Relaxed structures: Fm-3m ThN(111) on P63/mmc Co(0001)

4 cells of ThN(111) on 9 of Co(0001), with [1-10] along [11-20]; the film is strained by +1.4% and +1.4% in the plane and −1.4% along its normal. The learned potential PET-MAD placed the film on the substrate, for up to three pairs of terminations. DFT then relaxed up to 6 Å on each side of the interface, with the rest of the substrate held and the rest of the film rigid, and the same atoms of each slab alone.

The interface (54 Co, 16 N and 16 Th atoms), relaxed in r2SCAN+rVV10:
86
Lattice="7.3988 0 0 -3.6994 6.4075 0 0 0 35.84" pbc="T T F"
Co 0 1.424 6.973
Co 2.466 1.424 6.973
Co 4.933 1.424 6.973
Co -1.233 3.56 6.973
Co 1.233 3.56 6.973
Co 3.699 3.56 6.973
Co -2.466 5.696 6.973
Co 0 5.696 6.973
Co 2.466 5.696 6.973
Co 1.233 0.712 8.974
Co 3.699 0.712 8.974
Co 6.166 0.712 8.974
Co 0 2.848 8.974
Co 2.466 2.848 8.974
Co 4.933 2.848 8.974
Co -1.233 4.984 8.974
Co 1.233 4.984 8.974
Co 3.699 4.984 8.974
Co 0 1.424 10.976
Co 2.466 1.424 10.976
Co 4.933 1.424 10.976
Co -1.233 3.56 10.976
Co 1.233 3.56 10.976
Co 3.699 3.56 10.976
Co -2.466 5.696 10.976
Co 0 5.696 10.976
Co 2.466 5.696 10.976
Co 1.242 0.714 12.931
Co 3.697 0.713 12.93
Co 6.17 0.712 12.934
Co 0.01 2.844 12.922
Co 2.469 2.842 12.93
Co 4.931 2.845 12.922
Co -1.229 4.992 12.922
Co 1.236 4.983 12.945
Co 3.704 4.984 12.937
Co -1.228 3.568 14.911
Co 0.019 1.408 14.98
Co 2.469 1.425 15.028
Co 4.921 1.404 14.971
Co 1.257 3.559 14.991
Co 3.676 3.563 14.977
Co -2.469 5.716 14.99
Co 0.007 5.714 14.994
Co 2.469 5.697 15.022
Co -0.034 2.863 16.847
Co 4.967 2.861 16.82
Co -1.23 4.936 16.868
Co 1.212 0.703 17.009
Co 3.744 0.708 17.013
Co 6.172 0.765 16.961
Co 2.482 2.877 17.023
Co 1.21 4.966 16.986
Co 3.746 4.961 16.976
Th 0.734 2.598 19.426
Th 4.401 2.607 19.425
Th 2.566 5.824 19.432
Th -1.141 5.853 19.43
N -1.129 3.699 20.82
N 2.561 3.713 20.839
N 0.699 0.473 20.857
N 4.43 0.47 20.851
Th 2.567 1.553 22.291
Th 6.269 1.556 22.291
Th 0.714 4.757 22.293
Th 4.42 4.759 22.293
N 0.715 2.629 23.846
N 4.418 2.625 23.845
N -1.13 5.825 23.844
N 2.566 5.823 23.84
Th 0.716 0.488 25.262
Th 4.416 0.488 25.262
Th -1.133 3.692 25.262
Th 2.566 3.692 25.262
N 2.568 1.557 26.478
N 6.268 1.557 26.478
N 0.719 4.761 26.478
N 4.418 4.761 26.478
Th 0.716 2.626 28.345
Th 4.415 2.626 28.345
Th -1.134 5.83 28.345
Th 2.565 5.83 28.345
N 0.712 0.489 29.066
N 4.412 0.489 29.066
N -1.137 3.693 29.066
N 2.562 3.693 29.066

The strained slab of Fm-3m ThN(111) alone (16 N and 16 Th atoms), relaxed in r2SCAN+rVV10:
32
Lattice="7.3988 0 0 -3.6994 6.4075 0 0 0 23.04" pbc="T T F"
Th 0.716 2.625 6.689
Th 4.417 2.625 6.69
Th -1.133 5.829 6.688
Th 2.566 5.829 6.689
N 0.717 0.488 8.045
N 4.421 0.489 8.044
N -1.131 3.691 8.044
N 2.569 3.693 8.044
Th 2.573 1.554 9.514
Th 6.273 1.555 9.515
Th 0.723 4.758 9.513
Th 4.423 4.759 9.514
N 0.72 2.623 11.054
N 4.419 2.623 11.054
N -1.13 5.828 11.053
N 2.57 5.827 11.053
Th 0.717 0.489 12.484
Th 4.417 0.489 12.484
Th -1.132 3.692 12.484
Th 2.567 3.692 12.484
N 2.569 1.557 13.7
N 6.269 1.557 13.7
N 0.719 4.761 13.7
N 4.419 4.761 13.7
Th 0.717 2.627 15.567
Th 4.416 2.627 15.567
Th -1.133 5.83 15.567
Th 2.566 5.83 15.567
N 0.713 0.49 16.287
N 4.413 0.49 16.287
N -1.136 3.693 16.287
N 2.563 3.693 16.287
